Relaxed structures from a DFT study of gaseous CF2Cl; name: chlorodifluoromethyl radical

They can include metastable forms and fragments. An ion may have rearranged or come apart. Learned potentials proposed many of the starting structures.

The neutral form of CF2Cl (1 C, 1 Cl and 2 F atoms, doublet), relaxed in ωB97X-D3(BJ):
4
pbc="F F F"
C 0.159 -0.262 -0.044
F -1.029 -0.812 0.138
F 0.697 0.07 1.117
Cl 0.173 1.004 -1.211

The cation of CF2Cl (1 C, 1 Cl and 2 F atoms, charge +1, singlet), relaxed in ωB97X-D3(BJ):
4
pbc="F F F"
C -0.008 -0.045 0.055
F -0.929 -0.889 0.098
F 0.761 -0.026 1.041
Cl 0.176 0.96 -1.194

The anion of CF2Cl (1 C, 1 Cl and 2 F atoms, charge -1, singlet), relaxed in ωB97X-D3(BJ):
4
pbc="F F F"
C 0.287 -0.529 -0.004
F -1.056 -0.76 0.189
F 0.616 0.135 1.154
Cl 0.153 1.155 -1.339
